Relaxed structures: P21/c La2SiO5(100) on I4/mmm K2HgO2(101)

2 cells of La2SiO5(100) on 4 of K2HgO2(101), with [010] along [010]; the film is strained by +3.5% and +2.8% in the plane and −3.3% along its normal. The learned potential PET-MAD placed the film on the substrate, for up to three pairs of terminations. DFT then relaxed up to 6 Å on each side of the interface, with the rest of the substrate held and the rest of the film rigid, and the same atoms of each slab alone.

The interface (20 Hg, 40 K, 48 La, 160 O and 24 Si atoms), relaxed in r2SCAN+rVV10:
292
Lattice="-7.7119 0 0 0 -14.5098 0 0 0 56" pbc="T T F"
K -5.792 -7.336 6.536
K -1.936 -7.336 6.536
K -3.864 -0.082 6.536
K -0.008 -0.082 6.536
O -7.706 -12.246 7.344
O -3.85 -12.246 7.344
O -5.778 -4.991 7.344
O -1.922 -4.991 7.344
Hg -7.71 -10.325 7.638
Hg -3.854 -10.325 7.638
Hg -5.782 -3.07 7.638
Hg -1.926 -3.07 7.638
O -3.865 -8.368 8.011
O -0.009 -8.368 8.011
O -5.793 -1.113 8.011
O -1.937 -1.113 8.011
K -5.782 -13.118 8.959
K -1.926 -13.118 8.959
K -7.71 -5.863 8.959
K -3.854 -5.863 8.959
K -5.785 -8.596 10.138
K -1.929 -8.596 10.138
K -3.857 -1.341 10.138
K -0.001 -1.341 10.138
O -3.858 -13.348 10.911
O -0.003 -13.348 10.911
O -5.787 -6.093 10.911
O -1.931 -6.093 10.911
Hg -3.856 -11.436 11.397
Hg 0 -11.436 11.397
Hg -5.784 -4.181 11.397
Hg -1.928 -4.181 11.397
O -3.856 -9.521 11.925
O 0 -9.521 11.925
O -5.784 -2.266 11.925
O -1.928 -2.266 11.925
K -5.784 -14.24 12.624
K -1.928 -14.24 12.624
K -3.856 -6.985 12.624
K 0 -6.985 12.624
K -5.784 -9.656 13.888
K -1.928 -9.656 13.888
K -3.856 -2.401 13.888
K 0 -2.401 13.888
O -3.856 -14.375 14.587
O 0 -14.375 14.587
O -5.784 -7.12 14.587
O -1.928 -7.12 14.587
Hg -3.856 -12.46 15.115
Hg 0 -12.46 15.115
Hg -5.784 -5.205 15.115
Hg -1.928 -5.205 15.115
O -3.856 -10.546 15.643
O 0 -10.546 15.643
O -5.784 -3.291 15.643
O -1.928 -3.291 15.643
K -3.856 -8.01 16.342
K 0 -8.01 16.342
K -5.784 -0.755 16.342
K -1.928 -0.755 16.342
K -5.784 -10.681 17.605
K -1.928 -10.681 17.605
K -3.856 -3.426 17.605
K 0 -3.426 17.605
O -5.784 -8.145 18.304
O -1.928 -8.145 18.304
O -3.856 -0.89 18.304
O 0 -0.89 18.304
Hg -3.781 -13.477 18.828
Hg -5.931 -6.246 18.777
Hg -1.922 -6.231 18.822
Hg -7.677 -13.503 18.852
O -3.769 -11.559 19.301
O -6.003 -4.362 19.326
O -1.963 -4.314 19.32
O -7.603 -11.623 19.435
K -5.785 -1.861 19.931
K -7.615 -9.058 20.013
K -3.865 -8.978 20.021
K -1.981 -1.843 20.069
K -4.063 -4.773 21.001
K -5.51 -11.981 21.306
K -1.516 -11.807 21.591
K -0.39 -4.758 21.617
O -5.686 -9.18 21.861
O -2.409 -6.378 21.962
O -4.364 -2.562 22.056
O -3.354 -13.307 22.238
Hg -3.883 -0.671 22.361
Hg -5.893 -7.405 22.698
Hg -1.978 -8.059 22.829
Hg -0.341 -0.218 23.339
O -7.206 -12.932 23.505
O -6.237 -5.613 23.516
O -1.005 -2.092 23.47
O -1.526 -9.829 23.598
K -6.184 -2.922 23.801
K -6.738 -10.366 23.883
K -3.563 -4.652 23.984
K -3.609 -11.685 24.163
O -4.028 -9.714 25.824
O -4.011 -2.536 25.775
O -6.468 -8.456 25.942
La -6.638 -6.078 25.943
La -1.602 -2.333 25.911
La -6.653 -13.336 26.001
La -1.632 -9.575 26.023
O -1.887 -4.729 26.024
O -6.394 -1.177 25.993
O -4.246 -13.409 26.084
O -4.223 -6.187 26.077
O -1.93 -11.938 26.19
O -6.377 -3.7 26.55
O -6.381 -10.957 26.561
Si -5.445 -9.572 26.591
O -1.697 -7.255 26.641
Si -5.402 -2.344 26.592
O -1.715 -0.007 26.603
Si -2.762 -13.233 26.729
Si -2.736 -5.961 26.697
O -5.12 -9.358 28.195
O -1.216 -2.436 28.228
O -5.062 -2.14 28.191
O -6.93 -13.346 28.29
O -1.211 -9.674 28.321
O -6.909 -6.084 28.268
O -2.974 -5.761 28.321
O -3.009 -13.102 28.36
La -6.975 -10.956 29.089
La -6.966 -3.713 29.055
La -1.145 -0.101 29.137
La -1.134 -7.329 29.154
La -4.962 -14.287 29.291
La -3.154 -10.661 29.306
La -4.953 -7.01 29.281
La -3.141 -3.402 29.3
O -1.113 -12.171 30.205
O -5.032 -11.914 30.163
O -6.968 -8.561 30.208
O -3.106 -8.323 30.178
O -1.1 -4.913 30.207
O -5.031 -4.661 30.156
O -6.968 -1.318 30.205
O -3.096 -1.076 30.187
O -5.414 -14.392 31.707
O -2.68 -10.774 31.708
O -5.414 -7.137 31.707
O -2.68 -3.519 31.708
Si -1.564 -11.983 31.766
Si -6.528 -8.357 31.769
Si -1.564 -4.728 31.766
Si -6.528 -1.103 31.769
O -2.393 -13.282 32.343
O -2.393 -6.027 32.343
O -5.693 -9.644 32.354
O -5.693 -2.389 32.354
La -4.731 -12.108 32.557
La -3.364 -8.491 32.558
La -4.731 -4.853 32.557
La -3.364 -1.236 32.558
O -0.289 -11.703 32.71
O -0.092 -8.128 32.724
O -0.289 -4.448 32.71
O -0.092 -0.874 32.724
O -4.139 -14.046 34.253
O -3.944 -10.468 34.266
O -4.139 -6.791 34.253
O -3.944 -3.213 34.266
La -0.869 -13.679 34.417
La -7.216 -10.064 34.421
La -0.869 -6.424 34.417
La -7.216 -2.809 34.421
O -6.249 -12.529 34.621
O -1.842 -8.886 34.636
O -6.249 -5.274 34.621
O -1.842 -1.631 34.636
Si -5.415 -13.816 35.206
Si -2.672 -10.186 35.212
Si -5.415 -6.562 35.206
Si -2.672 -2.932 35.212
O -1.552 -11.394 35.271
O -6.53 -7.78 35.269
O -1.552 -4.139 35.271
O -6.53 -0.525 35.269
O -1.132 -13.867 36.785
O -4.981 -13.605 36.77
O -6.96 -10.229 36.796
O -3.098 -10.001 36.78
O -1.132 -6.612 36.785
O -4.981 -6.35 36.77
O -6.96 -2.974 36.796
O -3.098 -2.746 36.78
La -1.15 -11.533 37.714
La -6.939 -7.903 37.709
La -1.15 -4.278 37.714
La -6.939 -0.648 37.709
La -5.008 -11.199 37.767
La -3.084 -7.573 37.767
La -5.008 -3.944 37.767
La -3.084 -0.318 37.767
O -6.964 -12.758 38.707
O -3.102 -12.498 38.692
O -1.137 -9.106 38.699
O -4.986 -8.881 38.68
O -6.964 -5.503 38.707
O -3.102 -5.243 38.692
O -1.137 -1.851 38.699
O -4.986 -1.626 38.68
O -5.414 -11.328 40.208
O -2.68 -7.709 40.209
O -5.414 -4.073 40.208
O -2.68 -0.454 40.209
Si -6.528 -12.548 40.27
Si -1.564 -8.918 40.267
Si -6.528 -5.293 40.27
Si -1.564 -1.663 40.267
O -2.393 -10.217 40.844
O -2.393 -2.962 40.844
O -5.693 -13.834 40.855
O -5.693 -6.579 40.855
La -3.364 -12.681 41.059
La -4.731 -9.044 41.058
La -3.364 -5.426 41.059
La -4.731 -1.789 41.058
O -0.092 -12.319 41.225
O -0.289 -8.639 41.211
O -0.092 -5.064 41.225
O -0.289 -1.384 41.211
O -4.139 -10.981 42.754
O -3.944 -7.403 42.767
O -4.139 -3.727 42.754
O -3.944 -0.148 42.767
La -7.216 -14.254 42.922
La -0.869 -10.614 42.918
La -7.216 -6.999 42.922
La -0.869 -3.359 42.918
O -1.842 -13.076 43.137
O -6.249 -9.464 43.122
O -1.842 -5.822 43.137
O -6.249 -2.209 43.122
Si -2.672 -14.377 43.713
Si -5.415 -10.752 43.707
Si -2.672 -7.122 43.713
Si -5.415 -3.497 43.707
O -6.53 -11.97 43.77
O -1.552 -8.329 43.772
O -6.53 -4.715 43.77
O -1.552 -1.074 43.772
O -6.929 -14.43 45.296
O -3.144 -14.18 45.262
O -1.154 -10.795 45.287
O -4.947 -10.554 45.257
O -6.929 -7.176 45.296
O -3.144 -6.926 45.262
O -1.154 -3.54 45.287
O -4.947 -3.299 45.257
La -7.03 -12.072 46.185
La -1.058 -8.446 46.19
La -7.03 -4.817 46.185
La -1.058 -1.191 46.19
La -3.091 -11.793 46.341
La -4.998 -8.165 46.341
La -3.091 -4.538 46.341
La -4.998 -0.911 46.341
O -1.275 -13.328 47.144
O -6.81 -9.706 47.148
O -1.275 -6.073 47.144
O -6.81 -2.451 47.148
O -5.07 -13.02 47.231
O -3.016 -9.4 47.232
O -5.07 -5.766 47.231
O -3.016 -2.146 47.232
Si -1.512 -13.143 48.791
O -2.497 -11.801 48.836
Si -6.571 -9.518 48.794
O -5.585 -8.177 48.836
Si -1.512 -5.888 48.791
O -2.497 -4.546 48.836
Si -6.571 -2.264 48.794
O -5.585 -0.922 48.836
O -7.707 -12.966 49.342
O -0.378 -9.34 49.344
O -7.707 -5.711 49.342
O -0.378 -2.085 49.344
O -2.438 -14.361 49.368
La -5.402 -13.067 49.427
O -5.643 -10.734 49.374
La -2.682 -9.441 49.427
O -2.438 -7.106 49.368
La -5.402 -5.812 49.427
O -5.643 -3.48 49.374
La -2.682 -2.186 49.427

The strained slab of P21/c La2SiO5(100) alone (48 La, 120 O and 24 Si atoms), relaxed in r2SCAN+rVV10:
192
Lattice="-7.7119 0 0 0 -14.5098 0 0 0 38.4" pbc="T T F"
La -6.561 -13.283 7.535
La -1.565 -9.652 7.535
O -6.343 -8.37 7.55
La -6.56 -6.027 7.535
La -1.565 -2.397 7.535
O -6.344 -1.115 7.55
O -4.241 -13.378 7.562
O -1.785 -11.995 7.555
O -3.885 -9.749 7.559
O -4.24 -6.123 7.561
O -1.785 -4.739 7.555
O -3.885 -2.494 7.558
Si -2.73 -13.201 8.134
O -6.389 -10.915 8.096
Si -5.396 -9.573 8.131
O -1.736 -7.286 8.095
Si -2.73 -5.946 8.134
O -6.388 -3.66 8.096
Si -5.396 -2.318 8.131
O -1.736 -0.031 8.095
O -6.9 -13.318 9.73
O -1.227 -9.687 9.731
O -6.9 -6.063 9.73
O -1.227 -2.432 9.731
O -2.979 -13.014 9.778
O -5.148 -9.382 9.775
O -2.979 -5.759 9.778
O -5.147 -2.127 9.775
La -6.966 -10.926 10.59
La -1.161 -7.299 10.593
La -6.966 -3.671 10.59
La -1.161 -0.044 10.594
La -3.189 -10.649 10.749
La -3.189 -3.395 10.749
La -4.939 -14.276 10.752
La -4.939 -7.021 10.752
O -5.035 -11.918 11.629
O -3.093 -8.297 11.637
O -5.035 -4.663 11.629
O -3.093 -1.042 11.637
O -1.114 -12.168 11.672
O -7.009 -8.539 11.675
O -1.114 -4.913 11.672
O -7.009 -1.284 11.675
O -5.43 -14.377 13.169
Si -1.58 -11.968 13.227
O -2.696 -10.759 13.17
Si -6.544 -8.342 13.231
O -5.43 -7.122 13.169
Si -1.58 -4.713 13.227
O -2.696 -3.504 13.17
Si -6.544 -1.088 13.231
O -2.409 -13.267 13.805
O -5.708 -9.629 13.815
O -2.409 -6.012 13.805
O -5.708 -2.374 13.815
La -4.747 -12.093 14.018
La -3.379 -8.476 14.02
La -4.747 -4.838 14.018
La -3.379 -1.221 14.02
O -0.305 -11.688 14.171
O -0.108 -8.113 14.186
O -0.305 -4.433 14.171
O -0.108 -0.859 14.186
O -4.155 -14.031 15.715
O -3.959 -10.453 15.727
O -4.155 -6.776 15.715
O -3.959 -3.198 15.727
La -0.884 -13.664 15.878
La -7.231 -10.049 15.882
La -0.884 -6.409 15.878
La -7.231 -2.794 15.882
O -6.264 -12.514 16.082
O -1.858 -8.871 16.098
O -6.264 -5.259 16.082
O -1.858 -1.616 16.098
Si -5.431 -13.801 16.668
O -1.568 -11.379 16.732
Si -2.687 -10.171 16.673
O -6.546 -7.765 16.73
Si -5.431 -6.547 16.668
O -1.568 -4.124 16.732
Si -2.687 -2.917 16.673
O -6.546 -0.51 16.73
O -1.148 -13.851 18.247
O -4.997 -13.59 18.231
O -3.113 -9.986 18.241
O -1.148 -6.597 18.247
O -4.997 -6.335 18.231
O -3.113 -2.731 18.241
O -6.976 -10.213 18.257
O -6.976 -2.959 18.257
La -1.165 -11.518 19.175
La -5.024 -11.184 19.229
La -6.955 -7.888 19.17
La -3.1 -7.558 19.229
La -1.165 -4.263 19.175
La -5.024 -3.929 19.229
La -6.955 -0.633 19.17
La -3.1 -0.303 19.229
O -5.002 -8.866 20.141
O -5.002 -1.611 20.141
O -6.98 -12.743 20.169
O -3.118 -12.483 20.153
O -1.153 -9.091 20.16
O -6.98 -5.488 20.169
O -3.118 -5.228 20.153
O -1.153 -1.836 20.16
Si -6.544 -12.533 21.732
O -5.43 -11.313 21.67
Si -1.58 -8.903 21.728
O -2.696 -7.694 21.671
Si -6.544 -5.278 21.732
O -5.43 -4.058 21.67
Si -1.58 -1.648 21.728
O -2.696 -0.439 21.671
O -5.708 -13.819 22.316
O -2.409 -10.202 22.305
O -5.708 -6.564 22.316
O -2.409 -2.947 22.305
La -3.379 -12.666 22.52
La -4.747 -9.029 22.519
La -3.379 -5.411 22.52
La -4.747 -1.774 22.519
O -0.108 -12.304 22.687
O -0.305 -8.623 22.672
O -0.108 -5.049 22.687
O -0.305 -1.369 22.672
O -4.155 -10.966 24.215
O -3.959 -7.388 24.228
O -4.155 -3.712 24.215
O -3.959 -0.133 24.228
La -7.231 -14.239 24.383
La -0.884 -10.599 24.379
La -7.231 -6.984 24.383
La -0.884 -3.344 24.379
O -1.858 -13.061 24.599
O -6.264 -9.449 24.583
O -1.858 -5.806 24.599
O -6.264 -2.194 24.583
Si -2.687 -14.362 25.174
O -6.546 -11.955 25.231
Si -5.431 -10.737 25.169
O -1.568 -8.314 25.233
Si -2.687 -7.107 25.174
O -6.546 -4.7 25.231
Si -5.431 -3.482 25.169
O -1.568 -1.059 25.233
O -3.16 -14.165 26.723
O -1.17 -10.78 26.748
O -4.963 -10.539 26.718
O -3.16 -6.91 26.723
O -1.17 -3.525 26.748
O -4.963 -3.284 26.718
O -6.945 -14.415 26.758
O -6.945 -7.16 26.758
La -7.045 -12.057 27.646
La -7.045 -4.802 27.646
La -1.073 -8.431 27.651
La -1.073 -1.176 27.651
La -3.106 -11.778 27.802
La -5.014 -8.15 27.802
La -3.106 -4.523 27.802
La -5.014 -0.895 27.802
O -1.291 -13.313 28.605
O -6.826 -9.691 28.609
O -1.291 -6.058 28.605
O -6.826 -2.436 28.609
O -5.086 -13.005 28.692
O -3.032 -9.385 28.694
O -5.086 -5.751 28.692
O -3.032 -2.131 28.694
Si -1.528 -13.128 30.252
O -2.513 -11.786 30.297
Si -6.587 -9.503 30.256
O -5.601 -8.162 30.297
Si -1.528 -5.873 30.252
O -2.513 -4.531 30.297
Si -6.587 -2.248 30.256
O -5.601 -0.907 30.297
O -2.454 -14.346 30.83
O -0.01 -12.951 30.803
O -5.659 -10.719 30.835
O -0.393 -9.325 30.805
O -2.454 -7.091 30.83
O -0.01 -5.696 30.803
O -5.659 -3.465 30.835
O -0.393 -2.07 30.805
La -5.417 -13.052 30.888
La -2.698 -9.426 30.889
La -5.417 -5.797 30.888
La -2.698 -2.171 30.889
